Relaxed point defects in BaMg2Sb2 (Pnma)

Each is one defect in a periodic cell, named by the atoms that it adds and removes. Nearby atoms may have rearranged, and its site needn't be the most stable one. Unless it was free, the lattice is the bulk crystal's, which may come from another functional.

One interstitial H atom (Ba12HMg24Sb24, charge +1), relaxed in r2SCAN+rVV10:
61
Lattice="-11.2518 0 0 0 0 -11.9902 0 -13.9476 0" pbc="T T T"
Sb -7.494 -12.78 -11.659
Sb -7.485 -8.118 -11.66
Sb -7.482 -3.49 -11.66
Mg -10.275 -12.785 -11.417
Mg -10.267 -8.134 -11.419
Mg -10.264 -3.489 -11.421
Mg -6.17 -10.444 -10.8
Mg -6.145 -5.806 -10.788
Mg -6.168 -1.17 -10.799
Sb -11.047 -5.812 -9.958
Sb -11.053 -10.47 -9.937
Sb -11.055 -1.162 -9.941
Ba -2.774 -12.793 -9.8
Ba -2.773 -8.134 -9.803
Ba -2.771 -3.505 -9.802
Ba -8.423 -12.784 -8.229
Ba -8.431 -8.12 -8.223
Ba -8.43 -3.501 -8.22
Sb -5.426 -10.432 -8.069
Sb -5.411 -5.807 -8.058
Sb -5.429 -1.186 -8.069
Mg -0.539 -10.491 -7.203
Mg -0.489 -5.812 -7.219
Mg -0.539 -1.138 -7.204
Mg -4.689 -12.783 -6.669
Mg -4.582 -8.109 -6.596
Mg -4.583 -3.506 -6.595
Sb -1.805 -8.135 -6.368
Sb -1.807 -3.492 -6.36
Sb -1.918 -12.79 -6.287
Sb -9.373 -10.489 -5.642
Sb -9.355 -5.812 -5.647
Sb -9.374 -1.131 -5.643
Mg -6.604 -10.312 -5.486
Mg -6.607 -1.309 -5.484
Mg -6.575 -5.811 -5.436
Mg -10.733 -12.784 -4.766
Mg -10.679 -8.132 -4.791
Mg -10.677 -3.49 -4.792
Sb -6.116 -12.786 -4.033
Sb -5.747 -8.12 -3.96
Sb -5.748 -3.5 -3.961
Ba -2.735 -10.378 -3.783
Ba -2.784 -5.812 -3.8
Ba -2.734 -1.247 -3.781
H -4.484 -12.795 -3.274
Ba -8.507 -10.413 -2.183
Ba -8.443 -5.8 -2.219
Ba -8.51 -1.19 -2.183
Sb -0.195 -8.134 -2.052
Sb -0.194 -3.477 -2.055
Sb -0.204 -12.777 -2.039
Mg -5.089 -8.132 -1.213
Mg -5.089 -3.497 -1.214
Mg -5.105 -12.789 -1.132
Mg -0.987 -10.46 -0.559
Mg -0.98 -5.807 -0.58
Mg -0.986 -1.157 -0.561
Sb -3.775 -10.47 -0.373
Sb -3.759 -5.815 -0.357
Sb -3.774 -1.163 -0.375
